Relaxed structures from a DFT study of Mo((CH3)3CN)2(N(CH3)2)2 adsorbed on Mo(110) precovered with 1.1 (CH3)3CN per nm²

They can include metastable forms and reference structures, such as a clean host or a free molecule. Learned potentials proposed many of the starting structures, and made any amorphous part.

A slab (C20H48Mo101N6), relaxed in rev-vdW-DF2 with the first 50 atoms held:
175
Lattice="13.6343 0 0 -4.5448 12.8545 0 0 0 25" pbc="T T F"
Mo 0 0 6
Mo 2.727 0 6
Mo 5.454 0 6
Mo 8.181 0 6
Mo 10.907 0 6
Mo -0.909 2.571 6
Mo 1.818 2.571 6
Mo 4.545 2.571 6
Mo 7.272 2.571 6
Mo 9.998 2.571 6
Mo -1.818 5.142 6
Mo 0.909 5.142 6
Mo 3.636 5.142 6
Mo 6.363 5.142 6
Mo 9.089 5.142 6
Mo -2.727 7.713 6
Mo 0 7.713 6
Mo 2.727 7.713 6
Mo 5.454 7.713 6
Mo 8.181 7.713 6
Mo -3.636 10.284 6
Mo -0.909 10.284 6
Mo 1.818 10.284 6
Mo 4.545 10.284 6
Mo 7.272 10.284 6
Mo 0.909 1.286 8.226
Mo 3.636 1.286 8.226
Mo 6.363 1.286 8.226
Mo 9.089 1.286 8.226
Mo 11.816 1.286 8.226
Mo 0 3.856 8.226
Mo 2.727 3.856 8.226
Mo 5.454 3.856 8.226
Mo 8.181 3.856 8.226
Mo 10.907 3.856 8.226
Mo -0.909 6.427 8.226
Mo 1.818 6.427 8.226
Mo 4.545 6.427 8.226
Mo 7.272 6.427 8.226
Mo 9.999 6.427 8.226
Mo -1.818 8.998 8.226
Mo 0.909 8.998 8.226
Mo 3.636 8.998 8.226
Mo 6.363 8.998 8.226
Mo 9.089 8.998 8.226
Mo -2.727 11.569 8.226
Mo 0 11.569 8.226
Mo 2.727 11.569 8.226
Mo 5.454 11.569 8.226
Mo 8.181 11.569 8.226
Mo 10.013 2.591 10.427
Mo 12.723 2.555 10.422
Mo 6.362 5.133 10.448
Mo 9.074 5.135 10.421
Mo 2.741 7.721 10.421
Mo -0.909 10.3 10.422
Mo 1.802 10.264 10.428
Mo 3.636 12.853 10.434
Mo 2.736 0.003 10.45
Mo 10.884 0.022 10.471
Mo 4.586 2.542 10.479
Mo 1.825 2.564 10.46
Mo 7.302 2.557 10.466
Mo -1.818 5.142 10.473
Mo 0.92 5.132 10.478
Mo 3.643 5.139 10.46
Mo 0.001 7.713 10.471
Mo 5.453 7.721 10.451
Mo 8.174 7.718 10.465
Mo 10.895 7.722 10.481
Mo 4.516 10.299 10.47
Mo 7.232 10.311 10.485
Mo 9.991 10.289 10.465
Mo 0.932 12.831 10.47
Mo 9.081 12.852 10.451
Mo 10.954 3.914 12.507
Mo 0.873 8.933 12.504
Mo 0.935 1.279 12.58
Mo 3.627 1.298 12.609
Mo 11.874 1.289 12.569
Mo 2.778 3.819 12.649
Mo 0.031 3.867 12.64
Mo 5.445 3.866 12.599
Mo 8.168 3.914 12.565
Mo -0.914 6.43 12.598
Mo 1.825 6.394 12.637
Mo 4.559 6.405 12.583
Mo 9.981 6.449 12.643
Mo 7.259 6.452 12.582
Mo 3.648 8.942 12.565
Mo -1.846 9.004 12.644
Mo 6.372 8.994 12.606
Mo -2.755 11.571 12.583
Mo -0.061 11.563 12.57
Mo 8.185 11.559 12.605
Mo 9.13 1.343 12.657
Mo 9.053 9.023 12.668
Mo 2.684 11.511 12.661
Mo 6.401 1.272 12.962
Mo 5.409 11.594 12.99
N 1.435 4.778 13.955
N 10.448 8.03 13.957
Mo 8.157 0.017 14.754
N 9.44 1.792 14.795
H 0.368 10.276 14.839
N 2.327 11.094 14.803
H 0.46 12.093 14.816
H 11.326 0.822 14.863
N 6.489 1.209 14.94
H 11.384 2.635 14.897
H 7.912 3.261 14.867
H 9.608 3.905 14.888
H 3.836 9.61 14.903
H 2.141 8.982 14.954
N 5.275 11.684 14.962
C 10.827 1.733 15.243
H 3.84 1.796 15.194
C 8.938 3.087 15.24
C 0.928 11.168 15.207
C 2.816 9.805 15.283
H 5.664 3.728 15.381
C 1.4 4.801 15.444
H 6.316 9.251 15.356
H 7.913 11.482 15.352
H -0.515 5.808 15.46
C 10.475 8.006 15.451
H -0.979 8.127 15.545
H 1.49 2.624 15.611
H -0.162 3.29 15.608
H 3.495 4.262 15.608
H 11.097 5.907 15.551
H 3.203 6.013 15.627
H 9.337 6.169 15.643
H 0.885 6.906 15.597
H 8.35 8.408 15.604
H 9.379 9.869 15.604
H -1.817 9.697 15.653
C 0.483 5.93 15.912
C 0.867 3.459 15.968
C 2.815 5.041 15.977
C 10.316 6.568 15.958
C -1.859 8.637 15.96
C 9.298 8.833 15.964
H 4.064 0.288 16.13
C 4.282 1.361 16.113
C 5.788 1.683 16.163
C 5.924 11.22 16.216
C 5.894 3.213 16.332
H 8.909 3.164 16.347
C 5.947 9.681 16.305
H 0.797 11.177 16.31
C 7.39 11.692 16.303
H 10.91 1.722 16.351
H 2.854 9.76 16.392
H 4.961 9.254 16.515
H 7.48 12.761 16.517
H 6.887 3.531 16.665
H 3.771 1.82 16.974
H 0.372 5.929 17.009
H 0.857 3.451 17.07
H 5.169 3.553 17.085
H 2.823 5.03 17.079
H 10.366 6.539 17.059
H -1.81 8.592 17.06
H 9.283 8.844 17.067
H 6.625 9.363 17.11
H 7.91 11.149 17.105
H 9.694 0.032 17.402
C 6.429 1.017 17.392
H 4.097 11.437 17.402
C 5.143 11.785 17.415
H 1.79 12.776 17.351
H 7.499 1.276 17.453
H 5.95 1.362 18.322
H 5.592 11.46 18.367

A slab (C20H48Mo101N6), relaxed in rev-vdW-DF2 with the first 50 atoms held:
175
Lattice="13.6343 0 0 -4.5448 12.8545 0 0 0 25" pbc="T T F"
Mo 0 0 6
Mo 2.727 0 6
Mo 5.454 0 6
Mo 8.181 0 6
Mo 10.907 0 6
Mo -0.909 2.571 6
Mo 1.818 2.571 6
Mo 4.545 2.571 6
Mo 7.272 2.571 6
Mo 9.998 2.571 6
Mo -1.818 5.142 6
Mo 0.909 5.142 6
Mo 3.636 5.142 6
Mo 6.363 5.142 6
Mo 9.089 5.142 6
Mo -2.727 7.713 6
Mo 0 7.713 6
Mo 2.727 7.713 6
Mo 5.454 7.713 6
Mo 8.181 7.713 6
Mo -3.636 10.284 6
Mo -0.909 10.284 6
Mo 1.818 10.284 6
Mo 4.545 10.284 6
Mo 7.272 10.284 6
Mo 0.909 1.286 8.226
Mo 3.636 1.286 8.226
Mo 6.363 1.286 8.226
Mo 9.089 1.286 8.226
Mo 11.816 1.286 8.226
Mo 0 3.856 8.226
Mo 2.727 3.856 8.226
Mo 5.454 3.856 8.226
Mo 8.181 3.856 8.226
Mo 10.907 3.856 8.226
Mo -0.909 6.427 8.226
Mo 1.818 6.427 8.226
Mo 4.545 6.427 8.226
Mo 7.272 6.427 8.226
Mo 9.999 6.427 8.226
Mo -1.818 8.998 8.226
Mo 0.909 8.998 8.226
Mo 3.636 8.998 8.226
Mo 6.363 8.998 8.226
Mo 9.089 8.998 8.226
Mo -2.727 11.569 8.226
Mo 0 11.569 8.226
Mo 2.727 11.569 8.226
Mo 5.454 11.569 8.226
Mo 8.181 11.569 8.226
Mo 12.732 2.539 10.417
Mo 10.013 2.596 10.426
Mo 6.35 5.132 10.434
Mo 2.758 7.718 10.415
Mo -0.933 10.285 10.449
Mo 1.799 10.258 10.429
Mo 9.983 10.309 10.434
Mo 3.636 12.85 10.426
Mo 2.732 0.006 10.452
Mo 10.88 0.019 10.474
Mo 13.627 -0.001 10.45
Mo 4.576 2.546 10.482
Mo 1.821 2.566 10.461
Mo 7.299 2.567 10.462
Mo -1.794 5.141 10.458
Mo 0.921 5.132 10.472
Mo 3.643 5.145 10.457
Mo 9.071 5.163 10.461
Mo 0.005 7.691 10.467
Mo 5.46 7.71 10.466
Mo 8.172 7.721 10.482
Mo 10.9 7.724 10.474
Mo 4.52 10.3 10.468
Mo 7.241 10.311 10.492
Mo 0.92 12.829 10.463
Mo 10.954 3.886 12.48
Mo 0.882 8.942 12.49
Mo 0.92 1.292 12.593
Mo 3.619 1.286 12.609
Mo 9.098 1.332 12.646
Mo 11.864 1.275 12.568
Mo 2.805 3.813 12.602
Mo 0.038 3.852 12.637
Mo 5.459 3.9 12.587
Mo 8.142 3.911 12.58
Mo 1.829 6.409 12.636
Mo 4.559 6.425 12.593
Mo 10.062 6.411 12.628
Mo -1.831 8.992 12.571
Mo 3.642 8.95 12.585
Mo 6.299 9.077 12.608
Mo -2.774 11.547 12.583
Mo 8.182 11.543 12.612
Mo -0.077 11.582 12.578
Mo -0.913 6.437 12.672
Mo 7.297 6.482 12.687
Mo 9.058 8.998 12.681
Mo 2.678 11.52 12.655
Mo 6.372 1.265 12.915
Mo 5.393 11.624 13.032
N 0.51 5.437 13.954
N 8.754 7.33 13.972
H 9.312 3.97 14.63
Mo 8.073 0.061 14.754
N 9.31 1.857 14.78
H 11.206 2.8 14.83
H 7.671 3.187 14.837
N 2.302 11.108 14.796
H 0.402 12.044 14.765
H 11.239 0.991 14.891
N 6.386 1.224 14.908
H 2.215 8.993 14.88
H 0.366 10.221 14.852
H 3.874 9.7 14.963
N 5.228 11.796 15
H 3.678 1.692 15.082
C 8.732 3.142 15.132
C 10.695 1.894 15.226
H 5.316 3.706 15.218
C 0.898 11.143 15.186
H 2.187 3.784 15.276
C 2.826 9.835 15.278
C 0.648 5.318 15.436
H 7.865 11.61 15.425
H -0.28 3.353 15.545
H 2.833 5.447 15.454
H 10.965 6.941 15.497
C 8.834 7.364 15.463
H 8.278 9.469 15.494
H 10.027 9.177 15.583
H 6.109 9.391 15.557
H -1.427 4.716 15.709
H 9.95 5.49 15.692
H 7.436 5.721 15.722
H 6.658 7.313 15.699
H 1.286 7.37 15.749
C 2.035 4.76 15.78
H -0.478 7.155 15.793
C 9.044 8.809 15.921
C 4.135 1.3 16.015
C -0.421 4.359 15.976
C 10.04 6.552 15.953
C 7.547 6.767 16.048
H 3.972 0.219 16.057
C 5.618 1.712 16.084
C 0.481 6.699 16.082
C 5.613 3.252 16.185
H 8.794 3.362 16.219
H 10.782 1.951 16.333
H 0.76 11.196 16.287
C 5.861 11.425 16.292
H 2.783 9.758 16.385
C 7.336 11.875 16.358
H 11.986 0.1 16.51
H 6.584 3.661 16.485
C 5.834 9.898 16.497
H 4.845 9.539 16.804
H 3.581 1.756 16.851
H 4.873 3.573 16.934
H 2.134 4.593 16.866
H 10.13 6.632 17.049
H 9.004 8.884 17.021
H -0.352 4.28 17.073
H 0.523 6.619 17.18
H 7.567 6.791 17.15
H 7.846 11.373 17.193
H 6.551 9.603 17.276
H 6.236 0.041 17.358
H 9.643 0.329 17.36
C 6.259 1.141 17.361
H 7.309 1.47 17.442
H 4.022 11.75 17.428
C 5.074 12.085 17.438
H 5.728 1.489 18.261
H 5.498 11.809 18.417

A slab (C20H48Mo101N6), relaxed in rev-vdW-DF2 with the first 50 atoms held:
175
Lattice="13.6343 0 0 -4.5448 12.8545 0 0 0 25" pbc="T T F"
Mo 0 0 6
Mo 2.727 0 6
Mo 5.454 0 6
Mo 8.181 0 6
Mo 10.907 0 6
Mo -0.909 2.571 6
Mo 1.818 2.571 6
Mo 4.545 2.571 6
Mo 7.272 2.571 6
Mo 9.998 2.571 6
Mo -1.818 5.142 6
Mo 0.909 5.142 6
Mo 3.636 5.142 6
Mo 6.363 5.142 6
Mo 9.089 5.142 6
Mo -2.727 7.713 6
Mo 0 7.713 6
Mo 2.727 7.713 6
Mo 5.454 7.713 6
Mo 8.181 7.713 6
Mo -3.636 10.284 6
Mo -0.909 10.284 6
Mo 1.818 10.284 6
Mo 4.545 10.284 6
Mo 7.272 10.284 6
Mo 0.909 1.286 8.226
Mo 3.636 1.286 8.226
Mo 6.363 1.286 8.226
Mo 9.089 1.286 8.226
Mo 11.816 1.286 8.226
Mo 0 3.856 8.226
Mo 2.727 3.856 8.226
Mo 5.454 3.856 8.226
Mo 8.181 3.856 8.226
Mo 10.907 3.856 8.226
Mo -0.909 6.427 8.226
Mo 1.818 6.427 8.226
Mo 4.545 6.427 8.226
Mo 7.272 6.427 8.226
Mo 9.999 6.427 8.226
Mo -1.818 8.998 8.226
Mo 0.909 8.998 8.226
Mo 3.636 8.998 8.226
Mo 6.363 8.998 8.226
Mo 9.089 8.998 8.226
Mo -2.727 11.569 8.226
Mo 0 11.569 8.226
Mo 2.727 11.569 8.226
Mo 5.454 11.569 8.226
Mo 8.181 11.569 8.226
Mo 8.186 0.013 10.417
Mo 1.81 2.597 10.421
Mo 4.523 2.565 10.441
Mo 7.242 2.561 10.425
Mo 0.906 5.149 10.447
Mo 3.647 5.146 10.434
Mo 6.37 5.112 10.45
Mo -0.013 7.704 10.422
Mo 7.254 10.273 10.426
Mo 2.715 0.005 10.463
Mo 10.914 -0.001 10.454
Mo 13.628 0.002 10.478
Mo 9.96 2.588 10.451
Mo 12.708 2.595 10.476
Mo 11.783 5.162 10.509
Mo -2.723 7.706 10.459
Mo 2.727 7.716 10.459
Mo 5.478 7.696 10.456
Mo 8.209 7.692 10.49
Mo -0.903 10.276 10.454
Mo 1.832 10.272 10.472
Mo 4.551 10.287 10.459
Mo 9.985 10.294 10.465
Mo 0.904 12.831 10.451
Mo 9.096 5.144 10.551
Mo 6.373 1.218 12.545
Mo 1.868 6.427 12.537
Mo 9.122 9.049 12.544
Mo 3.596 1.299 12.553
Mo 9.091 1.265 12.563
Mo 11.729 1.39 12.583
Mo 0.044 3.82 12.575
Mo 2.725 3.831 12.582
Mo 5.378 3.868 12.627
Mo 4.584 6.431 12.579
Mo -0.871 6.501 12.582
Mo -1.783 9.031 12.557
Mo 0.943 9.039 12.63
Mo 3.687 8.977 12.648
Mo 6.349 9.066 12.607
Mo -2.684 11.562 12.643
Mo -0.076 11.613 12.596
Mo 2.73 11.566 12.628
Mo 5.488 11.595 12.571
Mo 0.879 1.283 12.664
Mo 7.281 6.475 12.7
Mo 8.201 11.624 12.672
Mo 8.063 3.745 12.753
Mo 10.879 3.921 12.788
Mo 10.005 6.46 12.837
N 2.336 9.956 13.942
N -4.012 12.514 13.97
N 6.395 3.527 14.49
N 10.985 5.146 14.547
H 0.016 6.207 14.481
N 8.281 6.628 14.541
H 6.856 1.399 14.559
H 6.915 9.202 14.711
Mo 9.058 4.804 14.834
H -0.221 3.851 14.927
H 9.26 9.277 14.863
H 10.165 1.89 15.078
C 6.325 2.213 15.133
H 5.935 5.506 15.135
H -1.229 7.432 15.082
H 5.282 1.915 15.349
C -0.696 6.496 15.314
H 5.93 7.791 15.313
C 2.291 10.039 15.43
H 0.68 11.502 15.41
H 1.805 1.52 15.532
C 5.852 4.471 15.493
C 6.803 8.426 15.513
H 0.12 9.813 15.548
H -2.843 10.666 15.546
H 3.167 12.036 15.517
C -3.953 12.561 15.462
H 0.044 1.794 15.57
C -1.64 5.353 15.65
H 1.852 7.915 15.643
H 4.36 10.718 15.603
H -1.833 12.122 15.63
H 4.78 4.26 15.68
C 8.092 7.609 15.666
H 10.238 8.044 15.689
H 3.58 8.306 15.722
C 9.276 8.571 15.723
H 8.077 11.088 15.664
H 7.531 12.775 15.72
C -0.827 4.076 15.83
C 0.848 1.14 15.928
C 0.902 10.52 15.87
C 3.354 11.03 15.929
H 12.147 3.218 16.011
C 2.577 8.652 16.02
C -2.791 11.685 15.954
C 8.336 12.091 16.033
C 9.745 2.023 16.089
H 6.898 2.209 16.078
H 0.003 6.698 16.142
N 9.122 3.328 16.234
H 9.016 1.204 16.27
H 6.612 9.017 16.426
H 6.383 4.358 16.458
H 9.233 9.195 16.629
H -0.117 4.172 16.668
H 10.566 1.886 16.826
H 0.878 1.192 17.03
C 11.355 5.689 17.006
H 10.819 6.645 16.973
C 7.976 6.879 17.015
H 0.851 10.634 16.965
H 3.337 11.092 17.029
H 7.053 6.287 17.065
H 2.524 8.679 17.121
H -2.792 11.627 17.056
H 8.366 12.064 17.136
H 8.837 6.225 17.196
H 10.676 4.894 17.332
C 8.656 3.458 17.607
H 8.132 4.402 17.789
H -1.483 5.788 17.76
H 7.948 7.612 17.837
H 7.961 2.634 17.869
H 9.499 3.392 18.328

A slab (C20H48Mo101N6), relaxed in rev-vdW-DF2 with the first 50 atoms held:
175
Lattice="13.6343 0 0 -4.5448 12.8545 0 0 0 35" pbc="T T F"
Mo 0 0 6
Mo 2.727 0 6
Mo 5.454 0 6
Mo 8.181 0 6
Mo 10.907 0 6
Mo -0.909 2.571 6
Mo 1.818 2.571 6
Mo 4.545 2.571 6
Mo 7.272 2.571 6
Mo 9.998 2.571 6
Mo -1.818 5.142 6
Mo 0.909 5.142 6
Mo 3.636 5.142 6
Mo 6.363 5.142 6
Mo 9.089 5.142 6
Mo -2.727 7.713 6
Mo 0 7.713 6
Mo 2.727 7.713 6
Mo 5.454 7.713 6
Mo 8.181 7.713 6
Mo -3.636 10.284 6
Mo -0.909 10.284 6
Mo 1.818 10.284 6
Mo 4.545 10.284 6
Mo 7.272 10.284 6
Mo 0.909 1.286 8.226
Mo 3.636 1.286 8.226
Mo 6.363 1.286 8.226
Mo 9.089 1.286 8.226
Mo 11.816 1.286 8.226
Mo 0 3.856 8.226
Mo 2.727 3.856 8.226
Mo 5.454 3.856 8.226
Mo 8.181 3.856 8.226
Mo 10.907 3.856 8.226
Mo -0.909 6.427 8.226
Mo 1.818 6.427 8.226
Mo 4.545 6.427 8.226
Mo 7.272 6.427 8.226
Mo 9.999 6.427 8.226
Mo -1.818 8.998 8.226
Mo 0.909 8.998 8.226
Mo 3.636 8.998 8.226
Mo 6.363 8.998 8.226
Mo 9.089 8.998 8.226
Mo -2.727 11.569 8.226
Mo 0 11.569 8.226
Mo 2.727 11.569 8.226
Mo 5.454 11.569 8.226
Mo 8.181 11.569 8.226
Mo 11.815 5.121 10.429
Mo 3.638 5.163 10.429
Mo 1.838 10.293 10.425
Mo 9.069 12.846 10.425
Mo 2.718 0.002 10.468
Mo 8.186 0.004 10.454
Mo 10.905 0 10.461
Mo -0.906 2.563 10.468
Mo 1.824 2.568 10.473
Mo 4.543 2.575 10.467
Mo 7.273 2.567 10.458
Mo 9.995 2.57 10.456
Mo 0.909 5.142 10.485
Mo 6.364 5.139 10.454
Mo 9.089 5.145 10.454
Mo -2.726 7.709 10.467
Mo -0.006 7.717 10.474
Mo 2.724 7.721 10.469
Mo 5.458 7.714 10.457
Mo 8.18 7.718 10.458
Mo -0.9 10.283 10.467
Mo 4.547 10.284 10.461
Mo 7.266 10.28 10.455
Mo 9.995 10.287 10.451
Mo 0.912 12.851 10.452
Mo 0.911 1.298 12.643
Mo 6.368 1.277 12.596
Mo 9.084 1.29 12.598
Mo 11.835 1.294 12.594
Mo -0.074 3.93 12.621
Mo 5.466 3.851 12.579
Mo 8.194 3.852 12.594
Mo 10.909 3.879 12.585
Mo 1.893 6.355 12.621
Mo 4.543 6.405 12.586
Mo 7.258 6.432 12.595
Mo 9.986 6.433 12.579
Mo 0.905 8.988 12.644
Mo 3.618 8.99 12.594
Mo 6.367 8.994 12.598
Mo 9.084 9.008 12.596
Mo 2.716 11.542 12.583
Mo -2.727 11.568 12.582
Mo 0 11.572 12.582
Mo 5.453 11.569 12.591
Mo 8.192 11.597 12.582
Mo 3.681 1.259 12.655
Mo 2.717 3.843 12.657
Mo -0.899 6.443 12.658
Mo -1.864 9.027 12.655
N 2.305 2.206 13.937
N -0.491 8.083 13.937
C 2.233 2.256 15.43
H 0.715 3.822 15.414
H 1.155 6.527 15.417
C -0.422 8.033 15.43
H 0.049 2.162 15.516
H 1.757 8.21 15.528
H 1.611 0.17 15.618
H 3.245 4.188 15.572
H -1.364 6.064 15.555
H 0.115 10.142 15.617
H 3.378 0.414 15.671
H 4.34 2.782 15.656
H -2.509 7.43 15.659
H -1.641 9.828 15.681
C 0.869 2.817 15.853
C 0.96 7.524 15.858
C 2.409 0.836 15.986
C 3.353 3.161 15.962
C -1.507 7.083 15.956
C -0.654 9.445 15.99
H 0.808 2.914 16.949
H 1.016 7.426 16.954
H 2.375 0.85 17.086
H 3.319 3.205 17.062
H -1.467 7.028 17.055
H -0.614 9.433 17.09
H 10.068 6.719 18.589
H 8.918 7.96 19.163
H -1.615 8.203 19.259
C 9.536 7.097 19.485
H -2.828 9.421 19.736
H 8.864 6.305 19.84
C -2.261 8.539 20.097
N 10.474 7.484 20.526
H -1.613 8.853 20.924
H 11.206 2.995 21.141
H -0.301 4.251 21.334
H 6.524 5.719 21.483
C 10.846 3.53 22.041
H 9.757 3.626 21.974
C -0.717 4.742 22.236
N 11.47 4.835 22.154
H -0.266 5.739 22.324
Mo 10.519 6.566 22.275
H 7.025 4.275 22.403
H 6.942 8.044 22.429
C 6.622 5.295 22.492
N 8.853 6.198 22.728
H 11.091 2.894 22.917
H 5.621 5.235 22.945
H -0.403 4.141 23.115
H -1.026 10.024 23.308
C 7.554 6.167 23.354
N -2.198 7.611 23.367
C 6.997 7.599 23.433
H -2.767 10.201 23.655
H 5.988 7.596 23.873
H 7.649 8.229 24.054
C -1.801 9.887 24.076
H 0.271 8.068 24.261
C -1.866 8.414 24.519
H 8.112 4.558 24.712
C 7.678 5.567 24.764
H -1.561 10.536 24.931
C -0.492 7.963 25.046
H 6.689 5.499 25.244
H 9.717 8.544 25.235
H 8.33 6.192 25.389
H -0.529 6.908 25.354
C 10.705 8.242 25.613
H 10.648 7.189 25.925
H -0.189 8.571 25.913
H -2.686 8.857 26.493
